Relaxed point defects in CaZnH2SiO5 (Cc)

Each is one defect in a periodic cell, named by the atoms that it adds and removes. Nearby atoms may have rearranged, and its site needn't be the most stable one. Unless it was free, the lattice is the bulk crystal's, which may come from another functional.

O in place of one Zn atom (Ca8H16O41Si8Zn7, charge +1, atomic moments summing to 0.9 μB), loosely relaxed in r2SCAN:
80
Lattice="-10.2225 0 0.002 -3.7972 7.931 5.2687 3.7972 7.931 -5.2687" pbc="T T T"
O -5.206 7.276 -4.121
O -0.088 7.26 -4.105
H 0.785 7.686 -3.883
H -4.352 7.77 -3.936
O -3.053 8.753 -3.669
O 2.241 8.586 -3.603
Si -3.541 10.231 -3.269
Si 1.731 10.039 -3.161
Ca -6.938 6.747 -2.598
Ca -1.977 6.849 -2.627
H -0.47 9.346 -2.174
H -5.594 9.308 -1.932
O -5.838 2.533 -1.657
O -0.715 2.506 -1.658
O -3.544 10.473 -1.691
O -8.367 4.65 -1.576
O -8.328 10.422 -1.62
O -3.249 4.626 -1.471
O -0.711 8.663 -1.513
O -0.747 12.405 -1.461
O -5.8 8.542 -1.371
O -5.8 12.765 -1.445
H 0.148 8.189 -1.281
H -4.908 8.078 -1.197
O -0.601 5.662 -0.974
O -8.691 7.243 -1.028
O -3.567 7.227 -0.992
O -5.693 5.647 -0.914
O -8.319 13.609 -0.91
O -3.154 13.553 -0.876
Zn -1.539 3.984 -0.815
Zn -6.696 3.983 -0.723
Si -9.23 5.748 -0.729
Zn -9.227 11.9 -0.671
Si -4.095 5.745 -0.583
Zn -4.29 11.953 -0.645
Si -1.548 13.594 -0.616
Si -6.718 13.738 -0.545
Ca -0.055 0.97 -0.121
Ca -5.076 1.189 0.027
Ca -2.583 9.126 0.025
Ca -7.637 9.054 0.137
H -1.096 6.651 0.422
H -8.8 14.534 0.441
H -3.677 14.529 0.444
H -6.257 6.564 0.536
O -8.83 5.564 0.857
O -3.827 5.41 0.981
O -1.264 13.333 0.965
O -6.546 13.402 1.045
O -0.969 3.153 1.128
O -1.296 7.326 1.111
O -8.975 11.171 1.136
O -3.884 11.21 1.135
O -6.444 3.391 1.166
O -6.463 7.211 1.254
H -10.639 7.783 1.346
O -8.98 2.3 1.383
O -3.557 2.4 1.544
H -5.595 7.672 1.453
O -4.184 8.64 1.649
O -9.923 3.447 1.717
O -9.308 8.608 1.688
O -6.339 10.215 1.71
O -1.22 10.197 1.663
Zn -4.705 3.985 1.932
Zn -2.184 11.882 1.86
Si -9.855 10.094 2.041
Si -4.742 10.109 2.029
Zn -7.34 11.898 1.955
Ca -3.077 6.797 2.628
Ca -8.366 6.709 2.802
H -6.861 9.202 3.083
H -11.971 9.264 3.066
O -12.168 8.613 3.785
O -7.055 8.555 3.808
H -6.209 8.036 3.951
H -11.283 8.162 4.033
O -4.793 7.108 4.173
O -10.013 7.327 4.389

O in place of one Zn atom (Ca8H16O41Si8Zn7, charge -1, atomic moments summing to 0.9 μB), loosely relaxed in r2SCAN:
80
Lattice="-10.2225 0 0.002 -3.7972 7.931 5.2687 3.7972 7.931 -5.2687" pbc="T T T"
O -5.134 7.251 -4.101
O -0.027 7.258 -4.141
H -4.279 7.732 -3.899
H 0.825 7.723 -3.93
O -2.837 8.651 -3.6
O 2.235 8.779 -3.606
O -5.063 10.027 -3.518
O -0.004 10.198 -3.512
Si -3.49 10.097 -3.224
Si 1.522 10.061 -2.986
Ca -6.943 6.801 -2.623
Ca -1.891 6.85 -2.612
H -5.56 9.272 -2.248
H -0.588 9.276 -2.129
O -3.172 10.461 -1.663
O -5.89 2.535 -1.607
O -8.333 4.727 -1.63
O -3.21 4.597 -1.466
O -5.788 8.64 -1.461
O -0.664 12.606 -1.526
O -0.711 8.59 -1.431
O -8.592 10.32 -1.41
O -5.761 12.669 -1.428
H 0.196 8.162 -1.278
H -4.942 8.161 -1.246
O -8.637 7.319 -1.148
Zn -1.388 4.103 -1.033
O -5.671 5.629 -0.975
O -0.508 5.782 -1.032
O -3.515 7.177 -0.977
O -8.267 13.571 -0.874
O -3.116 13.583 -0.927
Zn -4.173 11.868 -0.794
Zn -6.779 4.014 -0.65
Si -9.123 5.837 -0.661
Si -4.087 5.714 -0.586
Zn -9.284 11.936 -0.576
Si -1.524 13.697 -0.615
Si -6.655 13.673 -0.542
Ca -5.084 1.161 0.026
Ca -2.516 9.061 0.033
Ca -10.105 1.174 0.061
Ca -7.598 8.982 0.121
H -8.728 14.523 0.448
H -3.618 14.536 0.399
H -6.222 6.546 0.531
H -1.039 6.615 0.468
O -0.715 3.397 0.699
O -8.748 5.53 0.84
O -1.252 13.349 0.947
O -3.903 5.389 0.993
O -6.45 3.281 1.125
O -3.844 11.183 1.062
O -6.465 13.372 1.055
O -6.388 7.206 1.243
O -1.263 7.259 1.184
O -9.002 11.271 1.239
H -10.625 7.744 1.398
H -5.51 7.669 1.411
O -4.162 8.611 1.618
O -1.553 3.625 1.737
O -9.281 8.658 1.699
O -6.297 10.211 1.682
O -1.209 10.206 1.667
Zn -2.184 11.904 1.861
Zn -4.823 3.966 1.952
Si -4.694 10.095 1.978
Zn -7.306 11.892 1.955
Si -9.851 10.128 2.085
Ca -8.362 6.623 2.695
Ca -3.099 6.743 2.684
H -11.942 9.227 3.084
H -6.85 9.212 3.068
O -4.409 10.449 3.54
O -12.134 8.569 3.795
O -7.042 8.578 3.799
H -11.244 8.103 4.025
H -6.167 8.119 3.996
O -4.769 7.243 4.279
O -9.977 7.26 4.347

O in place of one Zn atom (Ca8H16O41Si8Zn7, charge -3, atomic moments summing to 0.9 μB), loosely relaxed in r2SCAN:
80
Lattice="-10.2225 0 0.002 -3.7972 7.931 5.2687 3.7972 7.931 -5.2687" pbc="T T T"
O -5.201 7.296 -4.11
O -0.028 7.311 -4.064
H -4.339 7.741 -3.872
H 1.229 8.137 -3.817
O -2.828 8.609 -3.59
O 2.078 8.701 -3.622
O -5.047 10.029 -3.579
O -0.036 10.127 -3.507
Si -3.477 10.069 -3.281
Si 1.589 10.389 -3.209
Ca -7.042 6.818 -2.671
Ca -1.755 6.837 -2.594
H -5.56 9.276 -2.305
H -0.444 9.258 -2.207
O -3.184 10.45 -1.714
O -8.349 4.648 -1.581
O -8.334 10.257 -1.583
O -5.781 8.638 -1.523
O -0.647 12.532 -1.487
O -3.203 4.572 -1.388
O -5.654 5.537 -1.367
O -0.626 8.642 -1.427
O -5.801 12.669 -1.364
H -4.933 8.15 -1.332
H 0.251 8.168 -1.268
O -8.618 7.246 -1.075
O -3.085 13.53 -1.065
O -3.519 7.181 -1.039
O -0.498 5.701 -0.887
Zn -4.17 11.868 -0.857
Zn -9.086 11.86 -0.805
Zn -6.7 3.983 -0.714
Zn -1.429 4.014 -0.734
Si -4.183 5.739 -0.717
O -8.27 13.633 -0.729
Si -9.095 5.766 -0.586
Si -1.523 13.655 -0.647
Si -6.646 13.704 -0.465
Ca -10.17 1.226 0.049
Ca -2.508 9.064 -0.016
Ca -5.019 1.1 0.084
Ca -7.571 8.974 0.06
H -1.024 6.587 0.426
H -8.773 14.542 0.454
H -3.629 14.559 0.542
O -1.257 3.004 0.838
O -8.679 5.456 0.905
O -4.375 5.572 0.891
O -1.333 13.339 0.934
H -5.94 6.468 1.011
O -3.82 11.187 1.004
O -6.407 3.231 1.067
O -1.279 7.244 1.137
O -8.935 11.19 1.137
O -6.452 13.38 1.126
O -6.355 7.304 1.323
H -10.645 7.734 1.363
H -5.514 7.838 1.517
O -9.28 8.608 1.647
O -4.127 8.639 1.617
O -1.183 10.202 1.642
O -6.271 10.219 1.693
Zn -4.707 3.935 1.915
Zn -2.191 11.886 1.883
Si -9.813 10.097 2.022
Si -4.658 10.132 1.968
Zn -7.318 11.891 2.012
O -2.401 4.251 2.217
Ca -3.073 6.6 2.638
Ca -8.368 6.64 2.716
H -11.962 9.185 3.051
H -6.805 9.214 3.07
O -4.338 10.528 3.497
O -9.615 10.412 3.601
O -12.163 8.53 3.759
O -7.009 8.59 3.807
H -11.273 8.095 4.019
H -6.157 8.087 3.988
O -4.743 7.197 4.247
O -9.971 7.27 4.356

O in place of one H atom (Ca8H15O41Si8Zn8, charge +1), loosely relaxed in r2SCAN:
80
Lattice="-10.2225 0 0.002 -3.7972 7.931 5.2687 3.7972 7.931 -5.2687" pbc="T T T"
O -5.196 7.269 -4.104
O -0.042 7.26 -4.125
H -4.329 7.723 -3.893
H 0.825 7.745 -3.925
O -2.922 8.631 -3.57
O 2.149 8.641 -3.604
O 0.012 10.222 -3.623
O -5.049 10.238 -3.477
Si -3.386 10.118 -3.165
Si 1.595 10.118 -3.223
Ca -1.827 6.75 -2.64
Ca -7.072 6.759 -2.634
H -0.495 9.239 -2.176
O -5.741 9.775 -1.895
O -5.784 2.553 -1.646
O -5.683 8.492 -1.593
O -8.472 10.468 -1.647
O -3.13 10.491 -1.625
O -8.368 4.655 -1.506
O -3.226 4.661 -1.529
O -0.685 8.574 -1.468
O -5.808 12.597 -1.505
O -0.692 12.612 -1.535
H 0.193 8.111 -1.273
H -4.329 7.797 -1.239
O -5.707 5.659 -0.98
O -8.68 7.222 -0.982
O -3.562 7.202 -1.006
O -3.161 13.588 -0.969
O -0.601 5.642 -0.928
O -8.268 13.594 -0.933
Zn -1.572 3.945 -0.704
Zn -6.713 3.967 -0.707
Zn -9.283 11.93 -0.67
Zn -4.141 11.903 -0.705
Si -9.223 5.744 -0.591
Si -4.132 5.665 -0.606
Si -6.67 13.69 -0.596
Si -1.568 13.683 -0.621
Ca -10.249 1.13 0.04
Ca -5.075 1.136 0.024
Ca -7.725 9.098 0.043
Ca -2.431 9.147 0.101
H -6.24 6.635 0.417
H -3.647 14.547 0.413
H -8.789 14.552 0.438
H -1.1 6.613 0.458
O -1.33 13.318 0.943
O -8.978 5.39 0.976
O -3.871 5.405 0.958
O -6.427 13.337 0.971
O -6.45 3.286 1.125
O -1.302 3.258 1.132
O -6.434 7.307 1.115
O -8.983 11.217 1.137
O -3.869 11.219 1.117
O -1.307 7.261 1.18
H -5.555 7.757 1.326
H -10.661 7.734 1.396
O -4.165 8.642 1.597
O -6.323 10.199 1.642
O -9.311 8.644 1.667
O -11.434 10.238 1.744
Zn -4.757 3.964 1.942
Zn -7.302 11.88 1.904
Zn -2.22 11.909 1.939
Zn -9.956 4.053 1.958
Si -4.73 10.111 2.006
Si -9.835 10.129 2.058
Ca -8.261 6.796 2.674
Ca -3.157 6.795 2.686
H -11.966 9.276 3.127
H -6.84 9.253 3.06
O -4.51 10.439 3.585
O -12.165 8.62 3.842
O -7.038 8.605 3.783
H -11.297 8.141 4.03
H -6.169 8.13 3.982
O -9.92 7.235 4.29
O -4.817 7.235 4.279

O in place of one H atom (Ca8H15O41Si8Zn8, charge +3), loosely relaxed in r2SCAN:
80
Lattice="-10.2225 0 0.002 -3.7972 7.931 5.2687 3.7972 7.931 -5.2687" pbc="T T T"
O -5.227 7.24 -4.088
O -0.004 7.248 -4.124
H -4.348 7.674 -3.898
H 0.853 7.711 -3.91
O 0.054 10.135 -3.562
O -5.129 10.223 -3.57
O -2.973 8.61 -3.528
O 2.317 8.657 -3.536
Si -3.463 10.1 -3.225
Si 1.655 10.104 -3.207
H -5.658 9.722 -2.944
Ca -7.094 6.658 -2.657
Ca -1.794 6.732 -2.663
H -0.479 9.223 -2.202
O -3.322 10.512 -1.655
O -5.786 2.551 -1.611
O -8.324 10.488 -1.648
O -3.221 4.609 -1.524
O -8.387 4.669 -1.507
O -0.701 8.594 -1.463
O -0.739 12.464 -1.492
O -5.863 12.585 -1.511
O -4.821 7.944 -1.366
H 0.166 8.119 -1.251
O -5.73 5.592 -0.986
O -8.675 7.237 -0.991
O -3.181 13.566 -0.978
O -0.614 5.653 -0.935
O -3.597 7.13 -0.937
O -8.299 13.585 -0.904
O -4.802 9.069 -0.79
Zn -6.788 3.921 -0.704
Zn -1.537 3.936 -0.713
Zn -9.262 11.892 -0.668
Si -4.177 5.511 -0.581
Si -9.235 5.766 -0.594
Zn -4.228 11.981 -0.644
Si -1.581 13.607 -0.635
Si -6.699 13.684 -0.578
Ca -0.051 1.047 -0.078
Ca -5.055 1.109 0.026
Ca -7.786 9.108 0.117
Ca -2.394 9.213 0.133
H -1.114 6.63 0.427
H -3.607 14.541 0.407
H -6.286 6.586 0.458
H -8.842 14.517 0.451
O -1.373 13.291 0.941
O -3.91 5.317 0.979
O -8.982 5.404 0.969
O -6.416 13.308 0.979
O -6.474 3.262 1.137
O -1.333 3.286 1.121
O -6.479 7.295 1.111
O -1.334 7.272 1.15
O -3.873 11.168 1.082
O -8.993 11.195 1.152
H -10.687 7.735 1.4
H -5.604 7.7 1.374
O -4.18 8.611 1.644
O -9.359 8.635 1.71
O -6.336 10.181 1.658
O -11.453 10.256 1.788
Zn -10.055 4.159 1.939
Zn -7.31 11.864 1.898
Zn -4.742 3.859 1.974
Si -4.75 10.107 2
Zn -2.269 11.904 1.955
Si -9.854 10.133 2.091
Ca -3.122 6.731 2.669
Ca -8.29 6.794 2.687
H -11.968 9.25 3.129
H -6.839 9.236 3.075
O -4.484 10.448 3.563
O -12.166 8.571 3.822
O -7.03 8.585 3.796
H -11.29 8.107 4.025
H -6.179 8.075 3.957
O -4.812 7.141 4.224
O -9.933 7.224 4.324

O in place of one H atom (Ca8H15O41Si8Zn8, charge -1), loosely relaxed in r2SCAN:
80
Lattice="-10.2225 0 0.002 -3.7972 7.931 5.2687 3.7972 7.931 -5.2687" pbc="T T T"
O -5.182 7.138 -4.097
O -0.092 7.284 -4.077
H -4.32 7.659 -3.891
H 0.795 7.751 -3.871
O -3.074 8.566 -3.631
O 2.141 8.585 -3.607
O 0.069 10.183 -3.531
Si -3.663 10.06 -3.272
Si 1.659 10.079 -3.202
Ca -6.983 6.782 -2.551
Ca -1.948 6.778 -2.608
O -5.461 9.439 -2.646
H -0.507 9.266 -2.216
O -3.301 10.498 -1.715
O -5.891 2.538 -1.63
O -0.69 2.507 -1.638
O -8.358 10.438 -1.626
O -3.258 4.595 -1.473
O -8.37 4.71 -1.494
O -0.727 8.617 -1.489
O -5.792 12.579 -1.543
O -0.696 12.583 -1.454
O -5.665 8.602 -1.425
H -4.79 8.078 -1.301
H 0.145 8.159 -1.271
O -0.612 5.666 -0.958
O -3.571 7.158 -0.966
O -8.691 7.271 -0.999
O -8.243 13.551 -0.984
O -5.729 5.584 -0.859
O -3.154 13.594 -0.932
Zn -1.556 3.955 -0.668
Zn -9.248 11.887 -0.687
Zn -4.143 11.899 -0.706
Si -4.127 5.679 -0.554
Si -9.239 5.797 -0.592
Si -6.653 13.652 -0.616
Si -1.562 13.689 -0.564
Zn -6.862 3.875 -0.505
Ca -7.605 9.078 0.039
Ca -2.573 9.11 -0.004
Ca -10.137 1.143 0.136
Ca -5.143 1.198 0.109
H -1.135 6.639 0.438
H -8.771 14.446 0.436
H -6.209 6.583 0.461
H -3.696 14.568 0.47
O -8.595 2.708 0.918
O -3.845 5.369 1.016
O -9.044 5.536 0.996
O -6.429 13.293 0.956
O -1.347 13.359 1.011
O -1.333 7.305 1.143
O -3.878 11.22 1.14
O -6.242 3.12 1.183
O -1.277 3.24 1.156
O -6.409 7.262 1.165
O -8.999 11.247 1.158
H -5.54 7.734 1.365
H -10.68 7.755 1.356
O -4.182 8.648 1.639
O -9.289 8.684 1.649
O -6.323 10.205 1.707
O -1.229 10.221 1.656
Zn -9.791 3.928 1.894
Zn -4.741 3.925 2.006
Zn -7.323 11.884 1.96
Zn -2.21 11.901 1.971
Si -9.865 10.147 2.063
Si -4.725 10.12 2.057
Ca -8.263 6.828 2.702
Ca -3.162 6.791 2.681
H -11.964 9.229 3.106
H -6.846 9.275 3.13
O -12.155 8.541 3.787
O -7.051 8.629 3.851
H -11.273 8.099 4.002
H -6.18 8.164 4.06
O -9.91 7.209 4.296
O -4.805 7.224 4.29

O in place of one H atom (Ca8H15O41Si8Zn8, charge +2, atomic moments summing to 0.9 μB), loosely relaxed in r2SCAN:
80
Lattice="-10.2225 0 0.002 -3.7972 7.931 5.2687 3.7972 7.931 -5.2687" pbc="T T T"
O -5.2 7.273 -4.076
O -0.018 7.266 -4.137
H -4.327 7.726 -3.887
H 0.843 7.747 -3.932
O -2.935 8.637 -3.552
O 2.197 8.645 -3.597
O 0.031 10.213 -3.585
O -5.078 10.264 -3.451
Si 1.626 10.122 -3.244
Si -3.381 10.122 -3.145
Ca -7.1 6.699 -2.664
Ca -1.789 6.742 -2.66
H -0.479 9.244 -2.188
O -5.776 9.865 -1.9
O -8.367 10.486 -1.667
O -5.779 2.578 -1.622
O -5.797 8.645 -1.625
O -3.235 10.457 -1.585
O -3.23 4.629 -1.528
O -8.357 4.678 -1.515
O -0.673 8.593 -1.467
O -5.823 12.608 -1.516
O -0.691 12.556 -1.524
H -4.215 7.736 -1.334
H 0.2 8.117 -1.279
O -5.702 5.677 -0.998
O -8.674 7.239 -1.002
O -3.515 7.166 -1.015
O -3.155 13.575 -0.974
O -0.596 5.647 -0.937
O -8.283 13.597 -0.919
Zn -1.551 3.938 -0.749
Zn -6.723 3.981 -0.694
Zn -9.262 11.92 -0.662
Zn -4.168 11.944 -0.66
Si -4.132 5.633 -0.612
Si -9.219 5.763 -0.604
Si -6.683 13.698 -0.594
Si -1.56 13.651 -0.632
Ca -5.067 1.14 0.019
Ca -0.037 1.099 -0.015
Ca -7.804 9.089 0.12
Ca -2.406 9.145 0.126
H -6.251 6.64 0.411
H -3.621 14.556 0.398
H -1.096 6.61 0.453
H -8.804 14.55 0.467
O -1.334 13.284 0.932
O -8.959 5.417 0.962
O -3.882 5.393 0.954
O -6.425 13.32 0.965
O -1.295 3.272 1.108
O -6.444 7.321 1.098
O -8.985 11.179 1.132
O -3.884 11.226 1.126
O -6.467 3.303 1.16
O -1.305 7.245 1.185
H -5.562 7.762 1.313
H -10.662 7.716 1.422
O -4.164 8.628 1.566
O -6.327 10.19 1.633
O -9.342 8.635 1.723
O -11.448 10.236 1.778
Zn -4.742 3.961 1.941
Zn -10.014 4.16 1.926
Zn -7.304 11.87 1.903
Zn -2.243 11.898 1.95
Si -4.733 10.09 1.987
Si -9.851 10.131 2.093
Ca -8.254 6.789 2.688
Ca -3.152 6.791 2.669
H -6.832 9.249 3.069
H -11.966 9.274 3.141
O -4.51 10.42 3.565
O -7.029 8.602 3.792
O -12.162 8.611 3.851
H -11.293 8.134 4.04
H -6.166 8.116 3.98
O -9.916 7.241 4.314
O -4.805 7.201 4.268

O in place of one Si atom (Ca8H16O41Si7Zn8, charge +2), loosely relaxed in r2SCAN:
80
Lattice="-10.2225 0 0.002 -3.7972 7.931 5.2687 3.7972 7.931 -5.2687" pbc="T T T"
O -0.051 7.275 -4.14
O -5.167 7.35 -4.046
H 0.819 7.745 -3.912
H -4.289 7.801 -3.861
O -2.872 8.691 -3.662
O 2.159 8.65 -3.616
O -5.044 10.198 -3.585
O 0.069 10.283 -3.561
Si 1.662 10.14 -3.235
Si -3.44 10.157 -3.249
Ca -7.013 6.802 -2.594
Ca -1.864 6.858 -2.594
H -5.612 9.268 -2.141
H -0.447 9.29 -2.149
O -8.279 10.503 -1.674
O -3.182 10.461 -1.667
O -5.563 12.485 -1.714
O -5.802 2.52 -1.632
O -3.217 4.708 -1.632
O -8.361 4.656 -1.545
O -0.558 12.666 -1.548
O -5.806 8.624 -1.42
O -0.64 8.626 -1.445
H 0.226 8.126 -1.264
H -4.935 8.156 -1.236
O -5.686 5.655 -0.987
O -0.6 5.662 -0.988
O -8.685 7.221 -0.992
O -3.542 7.247 -1.03
O -3.08 13.535 -0.926
Zn -1.578 3.994 -0.752
O -8.265 13.609 -0.798
Zn -6.702 3.993 -0.722
Si -4.091 5.768 -0.671
Zn -9.275 11.806 -0.675
Zn -4.116 11.851 -0.706
Si -9.229 5.735 -0.635
Si -1.49 13.68 -0.588
O -6.816 13.718 -0.472
Ca -10.229 1.17 0.031
Ca -2.504 9.053 0.04
Ca -4.972 1.257 0.086
Ca -7.671 9.037 0.067
H -6.225 6.59 0.437
H -3.626 14.537 0.43
H -1.125 6.578 0.462
H -8.777 14.587 0.553
O -8.996 5.371 0.931
O -3.821 5.388 0.888
O -6.632 13.399 0.938
O -1.215 13.288 0.96
O -6.403 3.342 1.122
O -1.27 3.275 1.074
O -9.02 11.09 1.108
O -3.87 11.249 1.111
O -6.429 7.213 1.18
O -1.322 7.223 1.185
H -10.669 7.672 1.413
H -5.577 7.723 1.355
O -4.21 8.663 1.595
O -6.339 10.231 1.638
O -11.463 10.151 1.742
O -9.322 8.547 1.771
Zn -9.86 3.905 1.883
Zn -4.737 4.025 1.912
Zn -2.17 11.882 1.91
Si -4.749 10.134 1.999
Zn -7.427 11.798 1.96
Si -9.869 10.04 2.086
Ca -3.22 6.83 2.596
Ca -8.255 6.651 2.69
H -11.997 9.259 3.04
H -6.878 9.182 3.061
O -4.522 10.475 3.57
O -7.067 8.545 3.791
O -12.266 8.623 3.769
H -6.187 8.099 4.008
H -11.461 8.161 4.075
O -4.792 7.243 4.294
O -10.14 6.999 4.469

O in place of one Si atom (Ca8H16O41Si7Zn8, charge -2), loosely relaxed in r2SCAN:
80
Lattice="-10.2225 0 0.002 -3.7972 7.931 5.2687 3.7972 7.931 -5.2687" pbc="T T T"
O -5.196 7.293 -4.063
O -0.035 7.365 -4.143
H -4.297 7.736 -3.938
H 0.826 7.832 -3.906
O -2.881 8.579 -3.756
O 2.195 8.667 -3.572
O -5.001 10.089 -3.614
O 0.066 10.255 -3.576
Si -3.398 10.055 -3.278
Si 1.66 10.162 -3.231
Ca -6.987 6.794 -2.593
Ca -1.861 6.82 -2.629
H -5.51 9.219 -2.159
H -0.468 9.277 -2.144
O -2.979 10.385 -1.784
O -8.321 10.516 -1.659
O -5.553 12.571 -1.749
O -8.409 4.619 -1.628
O -0.59 12.645 -1.469
O -5.733 8.579 -1.432
O -0.641 8.607 -1.441
O -3.388 4.429 -1.337
H -4.886 8.051 -1.253
H 0.225 8.116 -1.283
O -8.672 7.19 -1.052
O -3.558 7.101 -1.013
O -5.753 5.634 -0.942
O -0.607 5.657 -0.941
O -8.322 13.861 -0.889
Zn -6.763 3.954 -0.753
Zn -1.58 3.963 -0.759
O -3.13 13.596 -0.777
Si -9.219 5.707 -0.666
Zn -9.048 12.024 -0.687
Si -4.157 5.66 -0.553
Si -1.528 13.685 -0.552
O -6.986 14.315 -0.344
Zn -4.805 12.36 -0.095
Ca -5.057 1.233 -0.01
Ca -7.639 9.025 0.031
Ca -2.578 9.123 -0.02
Ca -10.208 1.168 0.052
H -1.115 6.627 0.414
H -8.856 14.605 0.43
H -3.585 14.612 0.43
H -6.298 6.524 0.48
O -8.891 5.312 0.852
O -6.373 3.213 1.012
O -3.993 5.415 1.046
O -1.215 13.339 1.007
O -1.253 3.253 1.079
O -1.324 7.281 1.132
O -3.812 11.012 1.056
O -8.888 11.221 1.115
O -6.498 7.178 1.195
H -10.677 7.747 1.349
H -5.624 7.63 1.396
O -5.765 12.941 1.477
O -4.213 8.539 1.627
O -9.291 8.636 1.61
O -1.165 10.246 1.551
O -6.335 10.064 1.678
Zn -2.23 11.885 1.803
Zn -9.756 3.856 1.925
Zn -4.837 3.934 2.045
Si -4.735 10.025 2.013
Si -9.817 10.127 1.971
Zn -7.205 11.853 1.976
Ca -3.171 6.822 2.651
Ca -8.393 6.537 2.756
H -6.898 9.121 3.009
H -12.06 9.384 3.013
O -9.655 10.455 3.549
O -4.527 10.413 3.578
O -12.264 8.753 3.74
O -7.101 8.519 3.774
H -11.361 8.254 3.921
H -6.229 8.065 4.001
O -10.225 7.365 4.069
O -4.808 7.245 4.312

O in place of one Si atom (Ca8H16O41Si7Zn8, charge -4), loosely relaxed in r2SCAN:
80
Lattice="-10.2225 0 0.002 -3.7972 7.931 5.2687 3.7972 7.931 -5.2687" pbc="T T T"
O -5.214 7.219 -4.036
O 0.138 7.33 -3.939
H -4.376 7.704 -3.903
H 1.002 7.82 -3.783
O -2.845 8.731 -3.733
O -5.042 10.148 -3.692
O 2.256 8.724 -3.595
O 0.061 10.264 -3.591
Si -3.459 10.142 -3.262
Si 1.659 10.194 -3.251
Ca -1.923 6.887 -2.804
Ca -6.924 6.778 -2.659
H -5.534 9.229 -2.168
H -0.497 9.294 -2.185
O -3.161 10.413 -1.73
O -8.377 10.483 -1.662
O -5.68 12.516 -1.744
O -8.435 4.608 -1.589
O -0.689 8.645 -1.464
O -5.74 8.603 -1.427
O -0.795 12.441 -1.439
O -3.443 4.381 -1.281
H -4.898 8.068 -1.284
H 0.166 8.147 -1.307
O -8.654 7.213 -1.097
O -0.625 5.686 -0.989
O -3.542 7.097 -1.039
O -5.761 5.647 -0.92
O -8.5 13.708 -0.87
Zn -6.771 3.956 -0.752
Zn -1.578 3.977 -0.823
Si -9.24 5.754 -0.69
Zn -9.16 11.978 -0.686
O -3.2 13.551 -0.715
Si -4.156 5.673 -0.556
Si -1.594 13.592 -0.559
O -5.643 14.906 -0.245
Zn -4.943 12.504 -0.064
Ca -10.128 1.007 0.039
Ca -5.011 1.182 -0.012
Ca -7.656 9.03 0.02
Ca -2.623 9.145 -0.027
H -8.608 14.219 -0.03
H -1.137 6.658 0.352
H -6.332 6.514 0.511
H -3.532 14.657 0.546
O -8.962 5.401 0.85
O -3.997 5.455 1.049
O -1.262 13.289 1.01
O -1.323 3.349 1.08
O -6.453 3.358 1.073
O -1.334 7.302 1.08
O -3.862 11.012 1.081
O -8.929 11.21 1.123
O -6.533 7.174 1.218
H -10.679 7.768 1.292
H -5.652 7.613 1.423
O -9.325 8.648 1.524
O -4.241 8.533 1.629
O -1.206 10.246 1.564
O -5.805 12.858 1.605
O -6.372 10.038 1.696
Zn -2.292 11.869 1.831
Zn -9.796 3.901 1.875
Zn -4.834 3.955 2
Si -4.768 10.017 2.03
Si -9.855 10.114 1.961
Zn -7.294 11.834 2.003
Ca -3.102 6.807 2.7
Ca -8.473 6.529 2.888
H -6.855 9.088 3.011
H -12.058 9.282 3.095
O -9.652 10.496 3.526
O -4.551 10.365 3.609
O -7.05 8.488 3.777
O -12.275 8.618 3.774
O -10.079 7.73 3.929
H -11.158 8.037 4.029
H -6.188 7.984 3.971
O -4.863 7.138 4.256

O in place of one Si atom (Ca8H16O41Si7Zn8, charge +1, atomic moments summing to 0.9 μB), loosely relaxed in r2SCAN:
80
Lattice="-10.2225 0 0.002 -3.7972 7.931 5.2687 3.7972 7.931 -5.2687" pbc="T T T"
O -0.056 7.266 -4.136
O -5.178 7.36 -4.039
H 0.813 7.74 -3.91
H -4.299 7.807 -3.857
O -2.859 8.682 -3.668
O 2.149 8.641 -3.616
O -5.027 10.185 -3.617
O 0.041 10.254 -3.549
Si -3.435 10.14 -3.252
Si 1.639 10.129 -3.233
Ca -7.014 6.81 -2.59
Ca -1.88 6.858 -2.593
H -5.603 9.278 -2.152
H -0.468 9.285 -2.144
O -5.477 12.408 -1.773
O -3.157 10.44 -1.677
O -8.301 10.498 -1.672
O -5.803 2.517 -1.641
O -3.23 4.705 -1.611
O -8.348 4.666 -1.542
O -0.579 12.663 -1.542
O -5.801 8.637 -1.427
O -0.653 8.619 -1.437
H 0.219 8.126 -1.265
H -4.934 8.161 -1.241
O -5.691 5.661 -0.978
O -0.597 5.659 -0.989
O -8.681 7.241 -1.005
O -3.545 7.25 -1.02
O -3.083 13.554 -0.921
O -8.324 13.657 -0.77
Zn -6.695 3.992 -0.712
Zn -1.59 3.986 -0.744
Si -4.095 5.771 -0.655
Zn -9.25 11.847 -0.686
Zn -4.029 11.844 -0.679
Si -9.223 5.756 -0.647
Si -1.491 13.691 -0.588
O -6.827 13.696 -0.486
Ca -10.23 1.166 0.042
Ca -2.519 9.056 0.043
Ca -4.996 1.236 0.09
Ca -7.665 9.053 0.058
H -6.231 6.592 0.444
H -3.628 14.53 0.431
H -1.121 6.582 0.456
H -8.778 14.594 0.557
O -8.989 5.395 0.915
O -3.825 5.397 0.903
O -1.222 13.3 0.963
O -6.672 13.467 0.967
O -6.397 3.332 1.12
O -1.314 3.258 1.071
O -9.008 11.101 1.106
O -3.858 11.232 1.141
O -6.438 7.219 1.184
O -1.317 7.226 1.181
H -10.664 7.678 1.405
H -5.583 7.721 1.366
O -4.21 8.648 1.614
O -11.454 10.158 1.737
O -6.336 10.238 1.652
Zn -9.859 3.896 1.778
O -9.313 8.551 1.765
Zn -4.738 4.017 1.915
Zn -7.403 11.838 1.935
Zn -2.167 11.887 1.92
Si -4.743 10.126 2.016
Si -9.859 10.048 2.074
Ca -3.207 6.819 2.615
Ca -8.27 6.64 2.694
H -6.882 9.184 3.067
H -11.978 9.253 3.053
O -4.532 10.454 3.589
O -7.07 8.539 3.79
O -12.248 8.618 3.778
H -6.186 8.094 4.004
H -11.445 8.135 4.078
O -4.793 7.251 4.291
O -10.134 6.988 4.42
